Relaxed structures: TiAl(101) on KCl(001) (rock salt structure)

The metal film is strained to fit the substrate, and the learned potential PET-MAD placed it. DFT then relaxed the substrate's upper half and the film's two nearest planes, with the rest of the film rigid.

The substrate's slab alone (18 Cl and 18 K atoms), relaxed in r2SCAN+rVV10:
36
Lattice="4.4089 8.8178 0 -8.8178 8.8178 0 0 0 27.6126" pbc="T T F"
Cl 0 0 5.5
K -2.203 2.204 5.518
Cl -4.409 4.409 5.5
Cl 0 4.409 5.5
K -6.612 6.613 5.518
K -2.203 6.613 5.518
K 2.206 6.613 5.518
Cl -4.409 8.818 5.5
Cl 0 8.818 5.5
K -6.612 11.022 5.518
K -2.203 11.022 5.518
Cl -4.409 13.227 5.5
K 0 0 8.635
Cl -2.204 2.204 8.635
K -4.409 4.409 8.635
K 0 4.409 8.635
Cl -6.613 6.613 8.635
Cl -2.204 6.613 8.635
Cl 2.204 6.613 8.635
K -4.409 8.818 8.635
K 0 8.818 8.635
Cl -6.613 11.022 8.635
Cl -2.204 11.022 8.635
K -4.409 13.227 8.635
K -2.206 2.207 11.736
Cl -4.404 4.405 11.743
Cl 0.006 4.406 11.748
K -2.196 6.614 11.721
K 2.206 6.611 11.742
Cl -4.414 8.822 11.713
Cl 4.404 8.812 11.744
K -6.621 11.011 11.727
K -2.204 11.026 11.735
K -2.203 15.425 11.722
Cl 0.002 8.819 11.775
Cl -4.406 13.231 11.787

The substrate's slab alone (18 Cl and 18 K atoms), relaxed in r2SCAN+rVV10:
36
Lattice="4.4089 8.8178 0 -8.8178 8.8178 0 0 0 27.6126" pbc="T T F"
Cl 0 0 5.5
K -2.203 2.204 5.518
Cl -4.409 4.409 5.5
Cl 0 4.409 5.5
K -6.612 6.613 5.518
K -2.203 6.613 5.518
K 2.206 6.613 5.518
Cl -4.409 8.818 5.5
Cl 0 8.818 5.5
K -6.612 11.022 5.518
K -2.203 11.022 5.518
Cl -4.409 13.227 5.5
K 0 0 8.635
Cl -2.204 2.204 8.635
K -4.409 4.409 8.635
K 0 4.409 8.635
Cl -6.613 6.613 8.635
Cl -2.204 6.613 8.635
Cl 2.204 6.613 8.635
K -4.409 8.818 8.635
K 0 8.818 8.635
Cl -6.613 11.022 8.635
Cl -2.204 11.022 8.635
K -4.409 13.227 8.635
K -2.205 2.204 11.749
K -6.614 6.613 11.749
K -2.205 6.613 11.749
K 2.204 6.613 11.749
K -6.614 11.022 11.749
K -2.205 11.022 11.749
Cl 0 0 11.773
Cl -4.409 4.409 11.773
Cl 0 4.409 11.773
Cl -4.409 8.818 11.773
Cl 0 8.818 11.773
Cl -4.409 13.227 11.773

The strained film alone (32 Al and 32 Ti atoms), relaxed in r2SCAN+rVV10:
64
Lattice="4.4089 8.8178 0 -8.8178 8.8178 0 0 0 27.6126" pbc="T T F"
Al 0.065 5.1 14.038
Al -2.69 6.202 14.037
Al -5.446 7.305 14.038
Al -8.201 8.407 14.038
Al 2.27 9.509 14.038
Al -0.486 10.611 14.037
Al -3.241 11.714 14.038
Al -5.997 12.816 14.037
Ti 0.278 2.33 14.155
Ti -2.477 3.432 14.155
Ti 2.483 6.739 14.155
Ti -0.273 7.841 14.155
Ti -3.028 8.943 14.155
Ti -5.784 10.046 14.155
Ti -0.824 13.352 14.155
Ti -3.579 14.454 14.155
Al -1.396 2.054 16.346
Al 0.808 6.463 16.346
Al -1.947 7.565 16.346
Al -4.703 8.667 16.346
Al -7.459 9.769 16.346
Al 0.257 11.974 16.346
Al -2.499 13.076 16.346
Al -5.254 14.178 16.346
Ti 1.1 3.704 16.351
Ti -1.655 4.806 16.351
Ti -4.411 5.908 16.351
Ti 3.305 8.113 16.351
Ti 0.549 9.215 16.351
Ti -2.207 10.317 16.351
Ti -4.962 11.42 16.351
Ti -2.758 15.829 16.351
Ti -0.325 0.69 18.619
Al -0.601 3.445 18.619
Al -3.356 4.548 18.619
Ti 1.879 5.099 18.619
Ti -0.876 6.201 18.619
Ti -3.632 7.303 18.619
Al 1.604 7.854 18.619
Ti -6.387 8.406 18.619
Al -1.152 8.957 18.619
Al -3.907 10.059 18.619
Ti 1.328 10.61 18.619
Al -6.663 11.161 18.619
Ti -1.427 11.712 18.619
Ti -4.183 12.814 18.619
Al -1.703 14.468 18.619
Al -4.458 15.57 18.619
Ti 0.388 2.117 20.927
Ti -2.367 3.219 20.927
Al 0.113 4.872 20.927
Al -2.643 5.974 20.927
Ti 2.593 6.526 20.927
Al -5.398 7.077 20.927
Ti -0.163 7.628 20.927
Al -8.154 8.179 20.927
Ti -2.918 8.73 20.927
Al 2.317 9.281 20.927
Ti -5.674 9.832 20.927
Al -0.438 10.383 20.927
Al -3.194 11.486 20.927
Al -5.95 12.588 20.927
Ti -0.714 13.139 20.927
Ti -3.47 14.241 20.927
